Relaxed structures from a DFT study of these cases:
- solid Lu(C5H5)3; molecular crystal, 4 formula units per primitive cell, hypothetical packing copied from the Yb analogue
- gaseous Lu(C5H5)3; 4 formula units per primitive cell, hypothetical packing copied from the Yb analogue

They can include metastable forms, forms that only their symmetry keeps from distorting, and reference structures, such as a clean host or a free molecule. Many lattices were held, and may come from another functional.

The crystal (Lu(C5H5)3), relaxed in rev-vdW-DF2 with the lattice free:
{"group": "P2_12_12_1", "cell": {"a": 7.853, "b": 8.154, "c": 17.791}, "sites": [["C", "4a", 0.007, 0.7057, 0.5107], ["C", "4a", 0.0182, 0.3053, 0.9242], ["C", "4a", 0.0717, 0.3234, 0.1997], ["C", "4a", 0.0818, 0.0563, 0.9783], ["C", "4a", 0.0916, 0.6103, 0.0589], ["C", "4a", 0.0919, 0.6737, 0.1327], ["C", "4a", 0.1192, 0.2151, 0.8728], ["C", "4a", 0.1467, 0.2726, 0.5799], ["C", "4a", 0.1559, 0.0595, 0.9057], ["C", "4a", 0.1656, 0.1776, 0.1838], ["C", "4a", 0.167, 0.4172, 0.252], ["C", "4a", 0.18, 0.6691, 0.7677], ["C", "4a", 0.1835, 0.8187, 0.7271], ["C", "4a", 0.2454, 0.258, 0.6467], ["C", "4a", 0.2478, 0.354, 0.5252], ["H", "4a", 0.012, 0.1658, 0.327], ["H", "4a", 0.0152, 0.0485, 0.4678], ["H", "4a", 0.0165, 0.2305, 0.572], ["H", "4a", 0.033, 0.9281, 0.5843], ["H", "4a", 0.0522, 0.8556, 0.3234], ["H", "4a", 0.0816, 0.6304, 0.8071], ["H", "4a", 0.0833, 0.911, 0.7264], ["H", "4a", 0.0834, 0.7388, 0.4617], ["H", "4a", 0.0862, 0.9529, 0.017], ["H", "4a", 0.1275, 0.0791, 0.1458], ["H", "4a", 0.1284, 0.5334, 0.2767], ["H", "4a", 0.1624, 0.2576, 0.818], ["H", "4a", 0.2057, 0.1987, 0.6988], ["H", "4a", 0.2101, 0.3827, 0.4677], ["H", "4a", 0.2297, 0.9611, 0.88], ["Lu", "4a", 0.1739, 0.5708, 0.6242]]}

A free molecule (15 C, 15 H and 1 Lu atoms), relaxed in rev-vdW-DF2:
31
pbc="F F F"
H 2.782 1.658 0.03
H 1.411 1.795 -2.298
H 1.106 2.362 2.022
H -1.106 2.583 -1.732
H -1.284 2.95 0.93
H -0.497 -2.855 -1.447
H 0.874 -2.992 0.881
H 0.743 -1.062 -3.035
H 2.955 -1.283 0.719
H 2.881 -0.11 -1.704
H -1.6 1.129 2.58
H -2.971 1.265 0.253
H -0.743 -1.41 2.89
H -2.955 -1.19 -0.864
H -1.597 -2.841 0.774
C 1.736 1.93 -0.087
C 1.018 2.002 -1.305
C 0.85 2.297 0.966
C -0.312 2.412 -1.006
C -0.399 2.628 0.389
C 0.387 -2.279 -1.184
C 1.105 -2.351 0.033
C 1.038 -1.329 -2.021
C 2.2 -1.444 -0.05
C 2.175 -0.846 -1.331
C -1.764 0.313 1.88
C -2.482 0.385 0.663
C -1.307 -1.026 2.041
C -2.469 -0.91 0.07
C -1.776 -1.782 0.942
Lu 0 0 0

A free molecule (15 C, 15 H and 1 Lu atoms), relaxed in rev-vdW-DF2:
31
pbc="F F F"
H 0.841 -2.152 2.426
H -1.801 -1.696 2.199
H 1.806 -2.774 -0.008
H -2.499 -2.147 -0.369
H -0.27 -2.813 -1.733
H -0.126 3.08 0.966
H 2.111 2.411 -0.403
H -0.399 1.34 3.008
H 3.208 0.261 0.801
H 1.688 -0.357 2.933
H -0.553 -1.002 -3.083
H -2.784 -0.335 -1.718
H 1.186 1.051 -2.889
H -2.421 2.129 -0.683
H 0.014 2.995 -1.44
C 0.266 -2.195 1.508
C -1.123 -1.952 1.386
C 0.773 -2.519 0.226
C -1.491 -2.198 0.033
C -0.324 -2.547 -0.681
C 0.539 2.247 1.182
C 1.709 1.897 0.467
C 0.388 1.323 2.254
C 2.283 0.757 1.095
C 1.487 0.433 2.218
C -0.716 -0.084 -2.525
C -1.883 0.265 -1.811
C 0.203 1 -2.423
C -1.691 1.566 -1.264
C -0.422 2.03 -1.681
Lu 0 -0.012 0.006
